Relaxed structures from a DFT study of Mo(110) under a methylated silica monolayer that faces it with 2 metal-bound oxygens and 2 hydroxyl groups per Si8O12 cell

They can include metastable forms and reference structures, such as a clean host or a free molecule. Learned potentials proposed many of the starting structures, and made any amorphous part.

A slab (C4H14Mo48O16Si8), relaxed in r2SCAN+rVV10 with the first 24 atoms held:
90
Lattice="5.4447 7.7 0 -7.2596 5.1333 0 0 0 30" pbc="T T F"
Mo 0 0 7.5
Mo -3.63 2.567 7.5
Mo -0.907 2.567 7.5
Mo 1.815 2.567 7.5
Mo -4.537 5.133 7.5
Mo -1.815 5.133 7.5
Mo 0.907 5.133 7.5
Mo 3.63 5.133 7.5
Mo -2.722 7.7 7.5
Mo 0 7.7 7.5
Mo 2.722 7.7 7.5
Mo -0.907 10.267 7.5
Mo -1.815 1.283 9.723
Mo 0.907 1.283 9.723
Mo -5.445 3.85 9.723
Mo -2.722 3.85 9.723
Mo 0 3.85 9.723
Mo 2.722 3.85 9.723
Mo -3.63 6.417 9.723
Mo -0.907 6.417 9.723
Mo 1.815 6.417 9.723
Mo 4.537 6.417 9.723
Mo -1.815 8.983 9.723
Mo 0.907 8.983 9.723
Mo -4.528 5.135 11.928
Mo 0.916 5.131 11.942
Mo -2.717 7.688 11.943
Mo 2.724 7.689 11.926
Mo -3.621 2.572 11.969
Mo -0.9 2.577 11.951
Mo -1.82 5.134 11.981
Mo 3.627 5.139 11.974
Mo -5.427 7.694 11.963
Mo 0.015 7.682 11.961
Mo -0.907 10.266 11.95
Mo -1.807 12.824 11.969
Mo 2.666 3.866 14.047
Mo -6.274 6.38 14.044
Mo 0.969 8.939 14.03
Mo -1.736 1.271 14.108
Mo 0.014 3.799 14.13
Mo -2.824 3.89 14.127
Mo -0.915 6.468 14.057
Mo 4.482 6.502 14.11
Mo -1.753 8.993 14.101
Mo -3.598 6.397 14.201
Mo 1.846 6.388 14.203
Mo 0.041 11.491 14.152
O -1.544 2.993 15.636
O -1.532 10.691 15.623
H -2.941 7.587 16.299
H 2.4 7.561 16.423
O 1.81 6.782 16.491
O -3.605 6.881 16.476
Si -1.625 2.525 17.181
Si -1.578 10.478 17.224
O 2.435 9.412 17.438
O -0.333 1.608 17.508
O -2.803 9.489 17.634
O -0.184 9.838 17.722
O -0.266 5.835 17.798
Si 1.212 6.441 17.976
Si -4.019 6.626 18.037
O -1.932 11.848 18.011
O -5.24 5.583 18.069
O -1.694 3.729 18.245
Si -6.837 5.623 18.401
Si 1.171 9.374 18.473
O 2.196 5.413 18.733
Si -1.362 5.195 18.815
O -2.73 6.073 18.839
O -4.537 7.975 18.77
O 1.084 7.79 18.867
Si -3.872 9.459 18.87
H -4.077 3.733 19.782
C 1.392 10.365 20.007
C 0.115 0.806 20.191
H -0.949 0.701 20.42
H 0.423 1.819 20.458
H -3.108 2.438 20.505
C -0.718 5.094 20.537
C -3.027 9.689 20.489
H 0.18 4.474 20.578
H -2.241 8.94 20.614
H -2.574 10.68 20.555
H 0.578 10.142 20.701
H -6.593 5.239 20.822
H -0.458 6.085 20.918
H -1.467 4.661 21.204
H -3.731 9.582 21.318

A slab (C4H14Mo48O16Si8), relaxed in r2SCAN+rVV10 with the first 24 atoms held:
90
Lattice="5.4447 7.7 0 -7.2596 5.1333 0 0 0 30" pbc="T T F"
Mo 0 0 7.5
Mo -3.63 2.567 7.5
Mo -0.907 2.567 7.5
Mo 1.815 2.567 7.5
Mo -4.537 5.133 7.5
Mo -1.815 5.133 7.5
Mo 0.907 5.133 7.5
Mo 3.63 5.133 7.5
Mo -2.722 7.7 7.5
Mo 0 7.7 7.5
Mo 2.722 7.7 7.5
Mo -0.907 10.267 7.5
Mo -1.815 1.283 9.723
Mo 0.907 1.283 9.723
Mo -5.445 3.85 9.723
Mo -2.722 3.85 9.723
Mo 0 3.85 9.723
Mo 2.722 3.85 9.723
Mo -3.63 6.417 9.723
Mo -0.907 6.417 9.723
Mo 1.815 6.417 9.723
Mo 4.537 6.417 9.723
Mo -1.815 8.983 9.723
Mo 0.907 8.983 9.723
Mo -3.629 2.567 11.95
Mo -7.249 5.136 11.925
Mo -1.802 5.132 11.943
Mo -5.44 7.693 11.942
Mo 0.001 7.69 11.928
Mo -0.886 2.558 11.961
Mo -4.544 5.134 11.973
Mo 0.906 5.138 11.981
Mo 3.623 5.123 11.951
Mo -2.71 7.685 11.963
Mo 2.721 7.69 11.969
Mo -0.896 10.262 11.969
Mo -1.752 1.24 14.029
Mo -3.664 6.464 14.047
Mo -1.754 8.922 14.044
Mo -2.711 3.788 14.101
Mo -0.051 3.841 14.057
Mo 1.744 6.499 14.128
Mo -4.484 8.987 14.13
Mo -2.684 11.479 14.107
Mo -0.1 11.574 14.109
Mo -6.315 6.396 14.202
Mo -0.878 6.393 14.201
Mo 0.977 8.964 14.151
O -4.239 3.013 15.619
O 3.021 5.594 15.637
H -1.783 5.374 16.292
H 0.023 0.352 16.422
O 0.562 1.167 16.486
O -1.346 6.238 16.475
Si -4.061 3.119 17.222
Si 3.428 5.826 17.183
O 3.754 7.399 17.443
O -2.552 10.029 17.524
O -3.533 4.6 17.64
O 2.443 9.709 17.719
O 0.787 3.439 17.79
Si 0.686 1.845 17.971
Si -1.244 6.705 18.038
O -0.032 10.699 17.997
O -0.666 8.203 18.078
O 2.254 5.516 18.237
Si -1.235 9.696 18.405
Si 3.352 8.605 18.472
O -5.29 6.375 18.734
Si 1 4.688 18.81
O -0.3 5.665 18.836
O -2.69 6.745 18.771
O -0.637 1.538 18.857
Si -3.864 5.62 18.873
H 1.486 7.735 19.797
C 2.503 8.066 20.014
C -1.616 9.889 20.198
H -1.871 10.927 20.427
C 1.323 4.115 20.53
C -3.797 4.749 20.494
H 3.034 7.251 20.508
H -2.464 9.26 20.48
H 2.215 3.487 20.565
H -4.57 3.98 20.554
H -2.823 4.272 20.625
H 2.449 8.909 20.707
H -0.764 9.606 20.82
H 0.484 3.529 20.912
H 1.473 4.966 21.198
H -3.947 5.445 21.321

A slab (C4H14Mo48O16Si8), relaxed in r2SCAN+rVV10 with the first 24 atoms held:
90
Lattice="5.4447 7.7 0 -7.2596 5.1333 0 0 0 30" pbc="T T F"
Mo 0 0 7.5
Mo -3.63 2.567 7.5
Mo -0.907 2.567 7.5
Mo 1.815 2.567 7.5
Mo -4.537 5.133 7.5
Mo -1.815 5.133 7.5
Mo 0.907 5.133 7.5
Mo 3.63 5.133 7.5
Mo -2.722 7.7 7.5
Mo 0 7.7 7.5
Mo 2.722 7.7 7.5
Mo -0.907 10.267 7.5
Mo -1.815 1.283 9.723
Mo 0.907 1.283 9.723
Mo -5.445 3.85 9.723
Mo -2.722 3.85 9.723
Mo 0 3.85 9.723
Mo 2.722 3.85 9.723
Mo -3.63 6.417 9.723
Mo -0.907 6.417 9.723
Mo 1.815 6.417 9.723
Mo 4.537 6.417 9.723
Mo -1.815 8.983 9.723
Mo 0.907 8.983 9.723
Mo -0.901 2.549 11.937
Mo -2.715 7.707 11.921
Mo 2.739 7.695 11.947
Mo -0.903 10.263 11.948
Mo 0 0.003 11.985
Mo -4.546 5.127 11.956
Mo -1.8 5.132 11.96
Mo 0.912 5.137 11.953
Mo -5.445 7.688 11.97
Mo -0.009 7.697 11.964
Mo 1.826 10.249 11.959
Mo -3.605 10.258 11.958
Mo -2.661 3.816 14.014
Mo -4.471 8.938 14.029
Mo 0.868 9.029 14.03
Mo -3.598 6.343 14.115
Mo -1.009 6.446 14.092
Mo 1.837 6.354 14.102
Mo 4.486 6.433 14.074
Mo 0.821 1.364 14.157
Mo -5.37 3.848 14.152
Mo 0.067 3.821 14.153
Mo 3.683 8.928 14.221
Mo -1.785 8.965 14.203
O 0.295 5.595 15.596
O -5.138 5.621 15.656
H 2.03 10.052 16.001
O 2.716 9.382 16.312
H -2.611 7.982 16.438
O -2.089 8.808 16.488
Si 0.429 5.682 17.207
Si -4.772 5.855 17.214
O -4.371 7.41 17.481
O -3.548 4.869 17.618
O 1.453 4.536 17.697
O 0.957 7.147 17.656
O -1.742 11.087 17.71
Si -2.345 1.691 17.907
O -1.011 5.568 17.936
Si -2.004 9.525 17.96
O -6.006 5.621 18.223
O 4.067 8.148 18.184
O -1.662 3.096 18.313
Si 2.441 3.511 18.461
Si -2.199 4.625 18.491
Si -1.865 12.448 18.589
O -0.83 8.833 18.824
O 1.757 9.302 18.812
O -3.393 9.373 18.779
Si 0.631 8.13 18.912
H 0.617 2.681 19.854
C 1.647 2.99 20.038
C -2.53 5 20.265
H -2.704 6.069 20.409
C -1.895 12.08 20.395
C 0.769 7.236 20.516
H -5.084 7.297 20.517
H -3.417 4.46 20.607
H 0.027 6.439 20.585
H 1.762 6.79 20.611
H 1.632 3.835 20.732
H -2.768 11.479 20.657
H -1.003 11.52 20.687
H -1.692 4.705 20.9
H -0.11 0.168 20.981
H 0.619 7.911 21.361

A slab (C4H14Mo48O16Si8), relaxed in r2SCAN+rVV10 with the first 24 atoms held:
90
Lattice="5.4447 7.7 0 -7.2596 5.1333 0 0 0 30" pbc="T T F"
Mo 0 0 7.5
Mo -3.63 2.567 7.5
Mo -0.907 2.567 7.5
Mo 1.815 2.567 7.5
Mo -4.537 5.133 7.5
Mo -1.815 5.133 7.5
Mo 0.907 5.133 7.5
Mo 3.63 5.133 7.5
Mo -2.722 7.7 7.5
Mo 0 7.7 7.5
Mo 2.722 7.7 7.5
Mo -0.907 10.267 7.5
Mo -1.815 1.283 9.723
Mo 0.907 1.283 9.723
Mo -5.445 3.85 9.723
Mo -2.722 3.85 9.723
Mo 0 3.85 9.723
Mo 2.722 3.85 9.723
Mo -3.63 6.417 9.723
Mo -0.907 6.417 9.723
Mo 1.815 6.417 9.723
Mo 4.537 6.417 9.723
Mo -1.815 8.983 9.723
Mo 0.907 8.983 9.723
Mo -0.912 2.558 11.917
Mo -2.705 7.702 11.929
Mo -3.602 10.257 11.945
Mo -7.245 5.128 11.959
Mo -4.537 5.132 11.959
Mo -1.801 5.132 11.96
Mo 0.903 5.131 11.952
Mo -5.442 7.686 11.954
Mo -0.004 7.706 12.003
Mo 2.715 7.704 11.961
Mo -0.892 10.246 11.969
Mo 1.812 10.255 11.968
Mo -2.651 3.803 14.034
Mo 4.481 6.439 14.045
Mo -4.485 8.929 14
Mo -1.759 1.274 14.089
Mo 0.829 1.355 14.105
Mo 0.051 3.825 14.136
Mo 1.852 6.294 14.099
Mo -3.583 6.361 14.132
Mo -1.006 6.478 14.122
Mo -5.369 3.837 14.153
Mo -1.753 8.953 14.224
Mo 0.847 9.094 14.215
O -5.214 5.558 15.618
O 0.26 5.587 15.608
H 2.442 7.791 15.884
H -3.481 10.132 15.979
O -2.707 9.58 16.326
O 1.883 8.512 16.36
Si 0.158 5.491 17.227
Si -4.972 5.97 17.17
O -3.41 6.366 17.303
O -1.283 1.609 17.475
O 1.342 2.081 17.581
O -0.429 4.059 17.682
Si 2.592 9.05 17.742
O 1.643 5.634 17.85
O -0.823 6.638 17.819
Si -2.284 9.761 17.903
O -0.704 10.025 17.961
Si -0.116 2.534 18.132
O -3.575 2.702 18.243
O -5.264 4.77 18.211
Si -2.324 6.82 18.422
O -3.113 10.985 18.563
O -2.58 8.401 18.728
Si 0.402 10.945 18.699
O 2.478 7.908 18.895
Si 2.624 6.289 18.96
H -2.386 4.804 19.795
C -0.153 2.378 19.971
C -2.521 5.87 19.987
H 0.073 1.349 20.261
H -1.137 2.631 20.373
H 0.583 3.033 20.441
H -3.516 6.02 20.413
C 0.224 10.839 20.529
C 2.228 5.713 20.662
H -1.784 6.182 20.73
H 2.439 4.646 20.757
H -0.759 11.2 20.839
H 1.176 5.881 20.901
H 0.322 9.8 20.853
H -4.462 3.728 21.048
H 2.831 6.242 21.402

A slab (C4H14Mo48O16Si8), relaxed in r2SCAN+rVV10 with the first 24 atoms held:
90
Lattice="5.4447 7.7 0 -7.2596 5.1333 0 0 0 30" pbc="T T F"
Mo 0 0 7.5
Mo -3.63 2.567 7.5
Mo -0.907 2.567 7.5
Mo 1.815 2.567 7.5
Mo -4.537 5.133 7.5
Mo -1.815 5.133 7.5
Mo 0.907 5.133 7.5
Mo 3.63 5.133 7.5
Mo -2.722 7.7 7.5
Mo 0 7.7 7.5
Mo 2.722 7.7 7.5
Mo -0.907 10.267 7.5
Mo -1.815 1.283 9.723
Mo 0.907 1.283 9.723
Mo -5.445 3.85 9.723
Mo -2.722 3.85 9.723
Mo 0 3.85 9.723
Mo 2.722 3.85 9.723
Mo -3.63 6.417 9.723
Mo -0.907 6.417 9.723
Mo 1.815 6.417 9.723
Mo 4.537 6.417 9.723
Mo -1.815 8.983 9.723
Mo 0.907 8.983 9.723
Mo -0.92 2.562 11.946
Mo 0.908 5.139 11.94
Mo -2.718 7.697 11.933
Mo 2.739 7.696 11.936
Mo 0.003 0.005 11.973
Mo -3.624 2.567 11.955
Mo -4.537 5.136 11.998
Mo -1.82 5.136 11.977
Mo -5.434 7.691 11.957
Mo 0.011 7.69 11.954
Mo -3.62 10.264 11.95
Mo -0.905 10.272 11.968
Mo -4.428 8.98 14.024
Mo 0.089 3.855 14.077
Mo 1.864 6.382 14.119
Mo -0.993 6.46 14.103
Mo 4.488 6.469 14.114
Mo -1.805 8.927 14.095
Mo 0.92 8.973 14.055
Mo 3.658 8.96 14.081
Mo 0.019 11.431 14.111
Mo 0.884 1.465 14.169
Mo -2.797 3.85 14.184
Mo -3.604 6.328 14.192
O 0.277 5.556 15.583
O -5.017 6.381 15.843
H -1.236 2.92 15.956
H -1.747 12.665 16.043
O -1.445 11.704 16.093
O -2.013 3.31 16.486
O -1.678 9.265 17.076
Si 0.227 5.966 17.154
Si -4.838 6.655 17.414
Si -1.87 10.826 17.441
O -1.207 6.641 17.485
O 1.398 7.032 17.471
O -3.654 7.713 17.72
O 3.427 8.624 17.67
O 3.871 6.035 17.845
Si -2.295 2.501 17.883
Si -2.071 7.929 17.958
O 1.038 2.087 18.054
O 0.526 4.694 18.091
O -4.42 5.299 18.199
Si 2.817 7.225 18.22
O -3.807 2.749 18.387
O -0.887 11.231 18.654
Si 0.353 3.301 18.891
O -1.248 3.007 19.021
Si -4.779 3.927 18.959
C -1.741 8.24 19.749
H -0.676 8.42 19.916
C 2.593 7.257 20.05
H -2.291 9.106 20.124
H -2.036 7.367 20.338
H 1.954 8.091 20.349
H 2.132 6.332 20.402
H 2.174 3.632 20.486
C 1.102 3.436 20.567
H 3.555 7.371 20.556
C -4.562 4.089 20.779
H -3.522 4.318 21.017
H 0.971 2.507 21.126
H 0.647 4.244 21.144
H -5.19 4.887 21.179
H 0.616 10.862 21.29
